Relaxed structures from a DFT study of Pt-Al divacancy in PtAl2 (Fm-3m)

They can include metastable forms and reference structures, such as a clean host or a free molecule. Learned potentials proposed many of the starting structures, and made any amorphous part.

A periodic cell (Al63Pt31), relaxed in r2SCAN:
94
Lattice="-11.8111 0 0 0 0 -11.8111 0 -11.8111 0" pbc="T T T"
Pt -11.809 -11.789 -11.788
Pt -8.889 -8.861 -11.779
Pt -2.928 -8.857 -11.788
Pt -5.919 -5.913 -11.798
Pt -0.002 -5.939 -11.779
Pt -8.864 -2.968 -11.798
Al -10.339 -10.335 -10.336
Al -7.379 -10.335 -10.335
Al -4.431 -10.339 -10.339
Al -1.474 -10.334 -10.334
Al -7.385 -7.402 -10.316
Al -4.432 -7.384 -10.33
Al -1.474 -7.389 -10.333
Al -10.294 -7.343 -10.346
Al -7.403 -4.452 -10.307
Al -10.354 -4.434 -10.315
Al -4.425 -4.439 -10.323
Al -1.475 -4.428 -10.335
Al -10.335 -1.481 -10.33
Al -7.391 -1.473 -10.323
Al -4.429 -1.478 -10.321
Al -1.479 -1.479 -10.339
Pt -8.89 -11.778 -8.861
Pt -2.928 -11.788 -8.857
Pt -5.899 -8.863 -8.863
Pt -2.92 -5.938 -8.861
Pt -5.916 -2.964 -8.85
Pt -0.004 -2.948 -8.863
Pt -8.861 -5.91 -8.85
Al -7.385 -10.316 -7.402
Al -4.432 -10.331 -7.384
Al -1.476 -10.335 -7.387
Al -7.4 -7.385 -7.385
Al -4.441 -7.387 -7.387
Al -10.337 -4.449 -7.386
Al -7.386 -4.435 -7.361
Al -4.414 -4.445 -7.396
Al -1.456 -4.434 -7.402
Al -10.338 -1.489 -7.387
Al -7.397 -1.462 -7.397
Al -4.425 -1.474 -7.389
Al -1.471 -1.481 -7.384
Al -10.293 -10.347 -7.341
Al -1.488 -7.341 -7.341
Pt -5.92 -11.798 -5.913
Pt -0.001 -11.779 -5.938
Pt -2.919 -8.861 -5.938
Pt -8.861 -8.849 -5.91
Pt -11.801 -5.91 -5.91
Pt -5.902 -5.906 -5.906
Pt -8.858 -2.951 -5.906
Pt -2.938 -2.968 -5.913
Al -7.403 -10.307 -4.452
Al -1.447 -4.452 -4.452
Al -10.353 -10.316 -4.434
Al -4.425 -10.323 -4.44
Al -1.475 -10.335 -4.427
Al -10.337 -7.385 -4.449
Al -7.386 -7.361 -4.434
Al -4.414 -7.397 -4.445
Al -1.456 -7.402 -4.434
Al -10.313 -4.435 -4.435
Al -7.378 -4.427 -4.426
Al -4.423 -4.432 -4.432
Al -10.348 -1.463 -4.445
Al -7.384 -1.472 -4.432
Al -4.427 -1.475 -4.446
Al -1.464 -1.473 -4.439
Pt -8.864 -11.798 -2.968
Pt -5.915 -8.851 -2.964
Pt -8.857 -5.906 -2.95
Pt -2.938 -5.913 -2.968
Pt -11.802 -2.964 -2.964
Pt -5.902 -2.95 -2.95
Pt -2.955 -0.003 -2.956
Pt -0.004 -8.863 -2.948
Al -10.335 -10.331 -1.481
Al -7.391 -10.323 -1.473
Al -4.429 -10.321 -1.477
Al -1.479 -10.339 -1.479
Al -10.338 -7.387 -1.489
Al -7.397 -7.397 -1.463
Al -4.425 -7.389 -1.474
Al -1.471 -7.384 -1.48
Al -10.349 -4.445 -1.462
Al -7.384 -4.432 -1.472
Al -4.427 -4.446 -1.475
Al -1.463 -4.44 -1.473
Al -10.34 -1.474 -1.473
Al -7.397 -1.475 -1.475
Al -4.427 -1.475 -1.475
Al -1.462 -1.478 -1.478
Pt -2.954 -2.956 -0.003
Pt -5.907 -0.003 -0.003

A periodic cell (Al63Pt31), relaxed in r2SCAN:
94
Lattice="-11.8111 0 0 0 0 -11.8111 0 -11.8111 0" pbc="T T T"
Pt -8.886 -8.851 -11.797
Pt -11.803 -5.933 -11.797
Al -10.317 -10.371 -10.394
Al -7.373 -7.382 -10.35
Al -1.512 -7.365 -10.394
Al -10.335 -4.421 -10.35
Al -4.419 -1.467 -10.373
Al -7.365 -10.326 -10.348
Al -4.406 -10.327 -10.349
Al -10.33 -7.378 -10.347
Al -4.42 -7.397 -10.332
Al -7.38 -4.428 -10.345
Al -4.408 -4.439 -10.337
Al -1.467 -4.412 -10.348
Al -10.349 -1.468 -10.332
Al -7.391 -1.456 -10.337
Al -1.468 -1.454 -10.349
Pt -8.887 -11.774 -8.873
Pt -2.942 -11.8 -8.887
Pt -5.906 -8.85 -8.87
Pt -8.877 -5.925 -8.877
Pt -2.915 -5.935 -8.873
Pt -11.802 -2.954 -8.87
Pt -5.889 -2.937 -8.883
Al -1.513 -10.372 -7.385
Al -10.331 -10.325 -7.399
Al -7.373 -10.329 -7.404
Al -4.419 -10.312 -7.419
Al -10.332 -7.38 -7.401
Al -7.375 -7.374 -7.395
Al -4.426 -7.378 -7.4
Al -1.466 -7.378 -7.399
Al -10.326 -4.423 -7.395
Al -7.376 -4.424 -7.414
Al -4.414 -4.429 -7.412
Al -1.47 -4.421 -7.404
Al -10.33 -1.474 -7.4
Al -7.381 -1.462 -7.411
Al -1.453 -1.467 -7.419
Al -4.401 -1.448 -7.428
Pt -11.803 -11.775 -5.955
Pt -2.916 -8.851 -5.955
Pt -5.886 -11.8 -5.936
Pt -8.877 -8.855 -5.946
Pt -11.808 -5.924 -5.946
Pt -5.898 -5.899 -5.921
Pt -8.851 -2.946 -5.921
Pt -2.941 -2.933 -5.936
Al -4.408 -10.316 -4.461
Al -4.422 -1.47 -4.452
Al -1.457 -1.456 -4.461
Al -10.334 -10.329 -4.443
Al -7.38 -10.324 -4.45
Al -1.468 -10.327 -4.434
Al -10.326 -7.374 -4.444
Al -7.376 -7.392 -4.446
Al -4.415 -7.39 -4.45
Al -1.47 -7.382 -4.443
Al -10.344 -4.424 -4.446
Al -7.379 -4.427 -4.448
Al -4.408 -4.427 -4.448
Al -1.465 -4.428 -4.45
Al -10.342 -1.462 -4.45
Al -7.379 -1.456 -4.448
Pt -8.867 -11.8 -2.955
Pt -2.949 -11.807 -2.972
Pt -5.889 -8.862 -2.96
Pt -11.802 -8.85 -2.976
Pt -8.851 -5.899 -2.967
Pt -2.941 -5.915 -2.955
Pt -5.904 -2.952 -2.974
Pt -0.003 -2.937 -2.96
Al -4.419 -10.352 -1.488
Al -10.35 -10.311 -1.49
Al -7.391 -10.316 -1.478
Al -1.469 -10.328 -1.475
Al -10.33 -7.378 -1.496
Al -7.38 -7.39 -1.484
Al -4.402 -7.406 -1.471
Al -1.452 -7.397 -1.49
Al -10.342 -4.428 -1.484
Al -7.379 -4.426 -1.477
Al -4.421 -4.43 -1.491
Al -1.457 -4.439 -1.478
Al -7.382 -1.469 -1.491
Al -4.428 -1.475 -1.496
Al -1.493 -1.467 -1.488
Al -10.359 -1.449 -1.471
Pt -5.904 -11.807 -0.017
Pt -0.005 -11.802 -0.012
Pt -2.943 -8.864 -0.012
Pt -5.885 -5.915 -0.01
Pt -2.948 -2.951 -0.017
Pt -8.867 -2.933 -0.01

A periodic cell (Al63Pt31), relaxed in r2SCAN:
94
Lattice="-11.8111 0 0 0 0 -11.8111 0 -11.8111 0" pbc="T T T"
Pt -5.932 -11.805 -11.804
Pt 0 -11.8 -11.799
Pt -2.927 -8.862 -11.792
Pt -11.782 -5.958 -11.758
Pt -8.86 -2.957 -11.808
Pt -2.939 -2.976 -11.79
Pt -8.933 -8.816 -11.737
Al -10.348 -10.357 -10.357
Al -1.501 -10.373 -10.372
Al -1.51 -7.364 -10.368
Al -7.405 -10.321 -10.32
Al -4.445 -10.33 -10.329
Al -7.374 -7.373 -10.341
Al -4.429 -7.375 -10.322
Al -4.405 -4.465 -10.3
Al -1.454 -4.452 -10.314
Al -10.317 -4.437 -10.328
Al -7.373 -4.433 -10.332
Al -10.345 -1.493 -10.314
Al -4.422 -1.471 -10.339
Al -1.445 -1.513 -10.312
Al -7.423 -1.448 -10.294
Al -10.429 -7.432 -10.073
Pt -2.927 -11.793 -8.861
Pt -5.917 -8.858 -8.857
Pt -8.811 -5.891 -8.875
Pt -5.903 -2.939 -8.86
Pt -8.933 -11.737 -8.815
Pt -2.877 -5.97 -8.795
Pt -11.782 -3.007 -8.807
Al -1.51 -10.369 -7.363
Al -7.374 -10.342 -7.372
Al -4.429 -10.323 -7.374
Al -10.429 -10.074 -7.431
Pt -10.654 -7.383 -7.382
Al -7.414 -7.383 -7.382
Al -4.441 -7.383 -7.382
Al -1.262 -7.385 -7.385
Al -7.374 -4.424 -7.393
Al -4.429 -4.443 -7.39
Al -1.51 -4.398 -7.4
Al -10.345 -1.478 -7.382
Al -7.415 -1.477 -7.382
Al -4.413 -1.477 -7.382
Al -1.458 -1.478 -7.382
Al -10.428 -4.692 -7.333
Pt -11.782 -11.759 -5.958
Pt -2.877 -8.795 -5.97
Pt -8.811 -8.875 -5.89
Pt -5.917 -5.908 -5.907
Pt -8.933 -3.029 -5.949
Pt -2.927 -2.973 -5.903
Pt -5.904 -0.015 -5.905
Al -10.429 -7.334 -4.691
Al -4.405 -10.3 -4.465
Al -1.454 -10.315 -4.451
Al -10.345 -1.463 -4.451
Al -7.423 -1.507 -4.471
Al -1.445 -1.443 -4.452
Al -10.317 -10.329 -4.436
Al -7.373 -10.333 -4.432
Al -7.374 -7.394 -4.423
Al -4.429 -7.391 -4.442
Al -1.51 -7.401 -4.397
Al -10.348 -4.409 -4.408
Al -7.405 -4.445 -4.445
Al -4.445 -4.436 -4.435
Al -1.501 -4.394 -4.393
Al -4.423 -1.484 -4.426
Pt -8.86 -11.809 -2.957
Pt -2.939 -11.79 -2.975
Pt -11.783 -8.808 -3.007
Pt -8.933 -5.95 -3.028
Pt -2.927 -5.904 -2.973
Pt -5.932 -2.961 -2.961
Pt 0 -2.966 -2.966
Pt -5.903 -8.861 -2.939
Al -10.345 -10.315 -1.492
Al -4.422 -10.339 -1.471
Al -1.445 -10.313 -1.512
Al -10.345 -7.383 -1.477
Al -7.415 -7.383 -1.477
Al -4.413 -7.383 -1.477
Al -1.458 -7.383 -1.477
Al -10.345 -4.451 -1.462
Al -7.423 -4.471 -1.506
Al -4.423 -4.427 -1.483
Al -10.351 -1.477 -1.477
Al -7.388 -1.477 -1.477
Al -4.421 -1.477 -1.477
Al -1.476 -1.477 -1.477
Al -7.423 -10.295 -1.447
Al -1.445 -4.453 -1.442
Pt -5.904 -5.905 -0.015
